Relaxed crystal structures

Li2Cr3WO8 (Cc), relaxed in r2SCAN+U:
{"group": "Cc", "cell": {"a": 5.819, "b": 10.148, "c": 9.522, "beta": 90.56}, "sites": [["Li", "4a", 0, 0.0015, 0], ["Li", "4a", 0.0002, 0.3335, 0.4106], ["Cr", "4a", 0.0044, 0.1702, 0.7216], ["Cr", "4a", 0.2468, 0.4146, 0.7221], ["Cr", "4a", 0.256, 0.0835, 0.2204], ["W", "4a", 0.0008, 0.3342, 0.9954], ["O", "4a", 0.0001, 0.3331, 0.6136], ["O", "4a", 0.0011, 0.4822, 0.8496], ["O", "4a", 0.0019, 0.0013, 0.8162], ["O", "4a", 0.224, 0.2611, 0.8477], ["O", "4a", 0.2437, 0.413, 0.1011], ["O", "4a", 0.2461, 0.084, 0.6029], ["O", "4a", 0.2834, 0.2382, 0.3531], ["O", "4a", 0.4981, 0.3344, 0.6032]]}

Li2CrMoO4 (Imma), relaxed in r2SCAN+U:
{"group": "Imma", "cell": {"a": 5.961, "b": 5.912, "c": 8.625}, "sites": [["Li", "4b", 0, 0, 0.5], ["Li", "4c", 0.25, 0.25, 0.25], ["Mo", "4a", 0, 0, 0], ["Cr", "4d", 0.25, 0.25, 0.75], ["O", "8h", 0, 0.9811, 0.246], ["O", "8i", 0.2542, 0.25, 0.9835]]}

Li4Cr3Mo5O16 (Cm), relaxed in r2SCAN+U:
{"group": "Cm", "cell": {"a": 10.245, "b": 5.936, "c": 9.823, "beta": 91.47}, "sites": [["Li", "2a", 0, 0, 0], ["Li", "2a", 0.0016, 0, 0.4867], ["Li", "2a", 0.3314, 0, 0.5677], ["Li", "2a", 0.6645, 0, 0.1071], ["Cr", "2a", 0.1688, 0, 0.2723], ["Cr", "4b", 0.4144, 0.2488, 0.2729], ["Mo", "2a", 0.3287, 0, 0.0129], ["Mo", "2a", 0.6669, 0, 0.4821], ["Mo", "2a", 0.823, 0, 0.7757], ["Mo", "4b", 0.0858, 0.2667, 0.7727], ["O", "2a", 0.1615, 0, 0.889], ["O", "2a", 0.3356, 0, 0.3742], ["O", "2a", 0.4767, 0, 0.1489], ["O", "2a", 0.5148, 0, 0.6354], ["O", "2a", 0.6629, 0, 0.9063], ["O", "2a", 0.8392, 0, 0.383], ["O", "2a", 0.9972, 0, 0.1787], ["O", "2a", 0.9998, 0, 0.6727], ["O", "4b", 0.0857, 0.2441, 0.3841], ["O", "4b", 0.2431, 0.2786, 0.6386], ["O", "4b", 0.2565, 0.2191, 0.1496], ["O", "4b", 0.4112, 0.2566, 0.8861]]}

Li5Cr7Mo4O19 (P1), relaxed in r2SCAN+U:
{"group": "P1", "cell": {"a": 5.147, "b": 5.114, "c": 13.651, "alpha": 96.6, "beta": 95.04, "gamma": 81.45}, "sites": [["Mo", "1a", 0.263, 0.474, 0.053], ["Mo", "1a", 0.7631, 0.4235, 0.1666], ["Mo", "1a", 0.0353, 0.9029, 0.2231], ["Mo", "1a", 0.7655, 0.5309, 0.9464], ["Cr", "1a", 0.3159, 0.3638, 0.2813], ["Cr", "1a", 0.8296, 0.3232, 0.3877], ["Cr", "1a", 0.3688, 0.2585, 0.4871], ["Cr", "1a", 0.8962, 0.2132, 0.59], ["Cr", "1a", 0.4237, 0.1552, 0.6908], ["Cr", "1a", 0.9566, 0.0944, 0.794], ["Cr", "1a", 0.4833, 0.0321, 0.9003], ["Li", "1a", 0.1045, 0.7868, 0.4386], ["Li", "1a", 0.6296, 0.7446, 0.5278], ["Li", "1a", 0.1628, 0.6825, 0.6371], ["Li", "1a", 0.6897, 0.6405, 0.732], ["Li", "1a", 0.2135, 0.5859, 0.8373], ["O", "1a", 0.0109, 0.4781, 0.5111], ["O", "1a", 0.253, 0.9965, 0.5667], ["O", "1a", 0.5361, 0.4208, 0.6124], ["O", "1a", 0.7825, 0.9471, 0.6671], ["O", "1a", 0.0701, 0.3656, 0.7153], ["O", "1a", 0.3122, 0.8909, 0.7702], ["O", "1a", 0.6026, 0.3073, 0.8185], ["O", "1a", 0.826, 0.8269, 0.8611], ["O", "1a", 0.139, 0.2805, 0.9125], ["O", "1a", 0.3966, 0.7353, 0.9642], ["O", "1a", 0.6271, 0.2472, 0.0225], ["O", "1a", 0.8999, 0.7008, 0.0884], ["O", "1a", 0.1441, 0.2158, 0.1537], ["O", "1a", 0.3849, 0.6358, 0.1977], ["O", "1a", 0.6754, 0.1592, 0.2618], ["O", "1a", 0.9619, 0.578, 0.3017], ["O", "1a", 0.1785, 0.1077, 0.3601], ["O", "1a", 0.4727, 0.5189, 0.4094], ["O", "1a", 0.7277, 0.0607, 0.4668]]}

Li5Cr9Mo2O19 (P1), relaxed in r2SCAN+U:
{"group": "P1", "cell": {"a": 5.107, "b": 5.035, "c": 13.471, "alpha": 97.25, "beta": 94.12, "gamma": 81.23}, "sites": [["Mo", "1a", 0.263, 0.474, 0.055], ["Mo", "1a", 0.756, 0.4297, 0.1641], ["Cr", "1a", 0.0277, 0.8987, 0.2197], ["Cr", "1a", 0.7398, 0.5471, 0.9455], ["Cr", "1a", 0.3086, 0.3634, 0.2767], ["Cr", "1a", 0.8222, 0.3216, 0.3826], ["Cr", "1a", 0.3597, 0.2532, 0.4852], ["Cr", "1a", 0.8853, 0.2126, 0.5878], ["Cr", "1a", 0.4115, 0.1595, 0.6929], ["Cr", "1a", 0.9418, 0.1029, 0.7961], ["Cr", "1a", 0.4691, 0.0455, 0.9028], ["Li", "1a", 0.0889, 0.7861, 0.4321], ["Li", "1a", 0.6164, 0.7407, 0.5279], ["Li", "1a", 0.1479, 0.6844, 0.6368], ["Li", "1a", 0.6757, 0.6412, 0.7351], ["Li", "1a", 0.1942, 0.5981, 0.842], ["O", "1a", -0.0001, 0.4778, 0.5077], ["O", "1a", 0.2459, 0.992, 0.5673], ["O", "1a", 0.5223, 0.4232, 0.6113], ["O", "1a", 0.7717, 0.9474, 0.6679], ["O", "1a", 0.0539, 0.3727, 0.7149], ["O", "1a", 0.2988, 0.8947, 0.7733], ["O", "1a", 0.5886, 0.324, 0.8227], ["O", "1a", 0.808, 0.8268, 0.865], ["O", "1a", 0.1051, 0.301, 0.9164], ["O", "1a", 0.3951, 0.7431, 0.968], ["O", "1a", 0.6352, 0.2643, 0.0174], ["O", "1a", 0.8947, 0.7063, 0.0843], ["O", "1a", 0.1326, 0.1984, 0.1542], ["O", "1a", 0.3673, 0.6525, 0.1978], ["O", "1a", 0.6808, 0.1457, 0.2552], ["O", "1a", 0.9573, 0.5925, 0.2979], ["O", "1a", 0.1683, 0.0992, 0.351], ["O", "1a", 0.4633, 0.514, 0.4062], ["O", "1a", 0.7224, 0.0541, 0.4632]]}

LiCrMoO4 (C2221), relaxed in r2SCAN+U:
{"group": "C222_1", "cell": {"a": 8.42, "b": 8.685, "c": 8.399}, "sites": [["Li", "4a", 0.246, 0, 0], ["Li", "4b", 0, 0.2473, 0.25], ["Cr", "8c", 0.1177, 0.1196, 0.6259], ["Mo", "8c", 0.1305, 0.3687, 0.8794], ["O", "8c", 0.1124, 0.3513, 0.6364], ["O", "8c", 0.115, 0.1302, 0.8605], ["O", "8c", 0.1347, 0.1086, 0.3849], ["O", "8c", 0.1401, 0.3857, 0.1161]]}

Li5Cr8Mo3O19 (P1), relaxed in r2SCAN+U:
{"group": "P1", "cell": {"a": 5.11, "b": 5.088, "c": 13.563, "alpha": 96.86, "beta": 94.54, "gamma": 81.61}, "sites": [["Mo", "1a", 0.263, 0.474, 0.054], ["Mo", "1a", 0.7561, 0.4307, 0.1655], ["Mo", "1a", 0.0145, 0.9012, 0.2223], ["Cr", "1a", 0.7431, 0.5379, 0.9462], ["Cr", "1a", 0.2969, 0.3671, 0.283], ["Cr", "1a", 0.8122, 0.3236, 0.3898], ["Cr", "1a", 0.352, 0.2586, 0.4881], ["Cr", "1a", 0.8797, 0.2138, 0.5939], ["Cr", "1a", 0.4077, 0.16, 0.694], ["Cr", "1a", 0.9402, 0.0974, 0.7996], ["Cr", "1a", 0.4681, 0.043, 0.9029], ["Li", "1a", 0.0854, 0.7881, 0.4403], ["Li", "1a", 0.6099, 0.7438, 0.5317], ["Li", "1a", 0.1442, 0.685, 0.6408], ["Li", "1a", 0.6704, 0.6414, 0.7383], ["Li", "1a", 0.1938, 0.5937, 0.8426], ["O", "1a", -0.0066, 0.4787, 0.5138], ["O", "1a", 0.2377, 0.9974, 0.5696], ["O", "1a", 0.518, 0.4249, 0.614], ["O", "1a", 0.7666, 0.9477, 0.6725], ["O", "1a", 0.0526, 0.3689, 0.7194], ["O", "1a", 0.2953, 0.8955, 0.7739], ["O", "1a", 0.5886, 0.3187, 0.8236], ["O", "1a", 0.8059, 0.8221, 0.8675], ["O", "1a", 0.1075, 0.299, 0.917], ["O", "1a", 0.3983, 0.7381, 0.9656], ["O", "1a", 0.6343, 0.2618, 0.0195], ["O", "1a", 0.8897, 0.6972, 0.08], ["O", "1a", 0.1346, 0.2142, 0.1549], ["O", "1a", 0.3726, 0.6418, 0.1994], ["O", "1a", 0.6565, 0.1675, 0.2608], ["O", "1a", 0.9436, 0.5818, 0.3045], ["O", "1a", 0.1606, 0.1053, 0.3599], ["O", "1a", 0.4548, 0.5224, 0.411], ["O", "1a", 0.7124, 0.0586, 0.4699]]}

Li2Cr5O7 (P-1), relaxed in r2SCAN+U:
{"group": "P-1", "cell": {"a": 5.086, "b": 5.334, "c": 5.245, "alpha": 94.21, "beta": 100.11, "gamma": 104.06}, "sites": [["Cr", "1a", 0, 0, 0], ["Cr", "2i", 0.8613, 0.7223, 0.4267], ["Cr", "2i", 0.7123, 0.4306, 0.8565], ["Li", "2i", 0.5666, 0.1562, 0.3083], ["O", "2i", 0.9412, 0.311, 0.2078], ["O", "2i", 0.7841, 0.1071, 0.6851], ["O", "2i", 0.6592, 0.7512, 0.062], ["O", "1h", 0.5, 0.5, 0.5]]}

LiCr2O4 (P4122), relaxed in r2SCAN+U:
{"group": "P4_122", "cell": {"a": 5.778, "c": 8.136}, "sites": [["Cr", "4a", 0, 0.2598, 0], ["Li", "4b", 0.5, 0.2676, 0], ["Cr", "4c", 0.248, 0.248, 0.375], ["O", "8d", 0.2389, 1.0108, 0.9931], ["O", "8d", 0.2396, 0.4999, 0.0056]]}

Li5Cr8Mo3O19 (P1), relaxed in PBE0:
{"group": "P1", "cell": {"a": 5.052, "b": 5.071, "c": 13.505, "alpha": 96.72, "beta": 94.78, "gamma": 81.54}, "sites": [["Mo", "1a", 0.263, 0.474, 0.052], ["Mo", "1a", 0.7098, 0.4527, 0.1537], ["Mo", "1a", -0.0304, 0.8895, 0.2183], ["Cr", "1a", 0.9622, 0.9922, -0.0023], ["Cr", "1a", 0.2575, 0.3609, 0.2735], ["Cr", "1a", 0.773, 0.317, 0.3806], ["Cr", "1a", 0.3138, 0.25, 0.4806], ["Cr", "1a", 0.8432, 0.2083, 0.5859], ["Cr", "1a", 0.3754, 0.1506, 0.6872], ["Cr", "1a", 0.9054, 0.1084, 0.7934], ["Cr", "1a", 0.4441, 0.0361, 0.8955], ["Li", "1a", 0.0436, 0.7821, 0.4377], ["Li", "1a", 0.5721, 0.7342, 0.5302], ["Li", "1a", 0.1077, 0.6793, 0.6384], ["Li", "1a", 0.6473, 0.6225, 0.7486], ["Li", "1a", 0.1793, 0.5774, 0.8395], ["O", "1a", 0.953, 0.4703, 0.5042], ["O", "1a", 0.2006, 0.9889, 0.5604], ["O", "1a", 0.4813, 0.4158, 0.6049], ["O", "1a", 0.7397, 0.944, 0.6673], ["O", "1a", 0.0159, 0.3689, 0.7119], ["O", "1a", 0.2688, 0.8889, 0.7697], ["O", "1a", 0.5408, 0.3024, 0.8115], ["O", "1a", 0.8023, 0.847, 0.8725], ["O", "1a", 0.0971, 0.2568, 0.9227], ["O", "1a", 0.3003, 0.7764, 0.9707], ["O", "1a", 0.6161, 0.2251, 0.0215], ["O", "1a", 0.889, 0.7099, 0.0758], ["O", "1a", 0.0839, 0.2008, 0.1388], ["O", "1a", 0.3376, 0.6485, 0.1965], ["O", "1a", 0.6193, 0.173, 0.2465], ["O", "1a", 0.9007, 0.5761, 0.2961], ["O", "1a", 0.1236, 0.1017, 0.3508], ["O", "1a", 0.4124, 0.5103, 0.3996], ["O", "1a", 0.6756, 0.0518, 0.4611]]}
